Relaxed structures: ZrNCl on TiNBr

In the stack, the two sheets are strained by up to about 3% to share a cell.

The stack (Br24Cl28N52Ti24Zr28), relaxed in r2SCAN+rVV10:
156
Lattice="12.88 0 0 -3.0591 12.2489 0 0 0 29.0874" pbc="T T F"
Br 8.997 0.511 6.998
Br 1.227 1.532 6.999
Br 6.339 2.551 6.998
Br 11.451 3.574 6.998
Br 3.683 4.593 6.999
Br 8.794 5.614 6.998
Br 1.027 6.635 6.998
Br 6.138 7.656 6.999
Br -1.63 8.675 6.999
Br 3.482 9.698 6.998
Br 8.594 10.717 6.999
Br 0.824 11.738 6.998
Ti 2.557 0.51 8.982
Ti 7.667 1.531 8.981
Ti -0.1 2.553 8.982
Ti 5.011 3.572 8.983
Ti 10.124 4.594 8.982
Ti 2.354 5.615 8.982
Ti 7.467 6.634 8.982
Ti -0.302 7.656 8.982
Ti 4.81 8.677 8.983
Ti 9.922 9.697 8.983
Ti 2.154 10.718 8.982
Ti 7.265 11.739 8.982
N 6.44 0 9.393
N 11.552 1.021 9.389
N 3.783 2.041 9.394
N 8.895 3.062 9.389
N 1.127 4.084 9.394
N 6.239 5.104 9.391
N -1.53 6.125 9.395
N 3.582 7.146 9.393
N 8.694 8.165 9.394
N 0.926 9.186 9.393
N 6.037 10.208 9.394
N -1.73 11.227 9.391
N 8.995 0.511 10.087
N 1.228 1.532 10.086
N 6.339 2.551 10.087
N 11.451 3.574 10.087
N 3.683 4.593 10.087
N 8.795 5.614 10.087
N 1.026 6.636 10.087
N 6.138 7.656 10.087
N -1.63 8.676 10.088
N 3.482 9.698 10.088
N 8.593 10.718 10.087
N 0.826 11.738 10.087
Ti 0 0.001 10.493
Ti 5.112 1.02 10.498
Ti 10.223 2.043 10.492
Ti 2.455 3.062 10.498
Ti 7.567 4.082 10.493
Ti -0.202 5.104 10.5
Ti 4.91 6.125 10.496
Ti 10.023 7.144 10.5
Ti 2.253 8.167 10.498
Ti 7.366 9.187 10.498
Ti -0.402 10.207 10.497
Ti 4.709 11.229 10.498
Br 6.434 0.001 12.482
Br 11.557 1.024 12.468
Br 3.781 2.04 12.484
Br 8.898 3.058 12.469
Br 1.127 4.083 12.487
Br 6.24 5.095 12.475
Br -1.529 6.125 12.488
Br 3.583 7.141 12.483
Br 8.693 8.168 12.487
Br 0.928 9.189 12.485
Br 6.033 10.211 12.485
Br -1.727 11.234 12.476
Cl 1.782 1.632 15.848
Cl 1.22 11.258 15.848
Cl 11.2 0.755 15.874
Cl 5.251 2.509 15.854
Cl 8.706 3.386 15.874
Cl -0.713 4.256 15.851
Cl 2.753 5.132 15.851
Cl 6.212 6.015 15.866
Cl 9.673 6.88 15.856
Cl 0.254 7.753 15.855
Cl 3.717 8.637 15.855
Cl 7.182 9.505 15.859
Cl -2.244 10.376 15.864
Cl 4.688 12.132 15.858
Zr 5.757 0.461 17.658
Zr 9.219 1.336 17.663
Zr -0.199 2.211 17.659
Zr 3.262 3.086 17.657
Zr 6.724 3.961 17.661
Zr 10.185 4.836 17.66
Zr 0.767 5.711 17.658
Zr 4.228 6.586 17.659
Zr 7.69 7.461 17.66
Zr -1.729 8.335 17.659
Zr 1.733 9.21 17.658
Zr 5.194 10.085 17.659
Zr 8.656 10.96 17.661
Zr -0.763 11.835 17.658
N 0.307 0.181 18.114
N 3.767 1.056 18.113
N 7.228 1.93 18.115
N 10.691 2.806 18.115
N 1.272 3.681 18.113
N 4.732 4.555 18.114
N 8.195 5.431 18.115
N -1.223 6.305 18.114
N 2.238 7.18 18.113
N 5.698 8.056 18.115
N 9.161 8.929 18.116
N -0.257 9.805 18.113
N 3.203 10.68 18.113
N 6.665 11.553 18.116
N 5.761 0.451 19.828
N 9.223 1.326 19.828
N -0.196 2.201 19.828
N 3.265 3.076 19.827
N 6.727 3.951 19.828
N 10.189 4.826 19.828
N 0.77 5.701 19.827
N 4.231 6.575 19.828
N 7.693 7.451 19.828
N -1.725 8.325 19.828
N 1.736 9.2 19.827
N 5.197 10.075 19.828
N 8.659 10.95 19.828
N -0.759 11.825 19.828
Zr 0.31 0.171 20.283
Zr 3.771 1.046 20.283
Zr 7.232 1.921 20.284
Zr 10.694 2.796 20.283
Zr 1.275 3.671 20.283
Zr 4.736 4.545 20.283
Zr 8.198 5.421 20.283
Zr -1.22 6.295 20.283
Zr 2.241 7.17 20.283
Zr 5.703 8.045 20.283
Zr 9.164 8.92 20.284
Zr -0.254 9.795 20.283
Zr 3.207 10.67 20.283
Zr 6.668 11.544 20.284
Cl 11.205 0.748 22.086
Cl 1.787 1.623 22.086
Cl 5.248 2.497 22.086
Cl 8.709 3.372 22.086
Cl -0.709 4.247 22.086
Cl 2.752 5.122 22.086
Cl 6.214 5.997 22.086
Cl 9.675 6.872 22.086
Cl 0.257 7.747 22.086
Cl 3.718 8.622 22.086
Cl 7.18 9.497 22.086
Cl -2.239 10.372 22.086
Cl 1.223 11.247 22.086
Cl 4.684 12.122 22.086
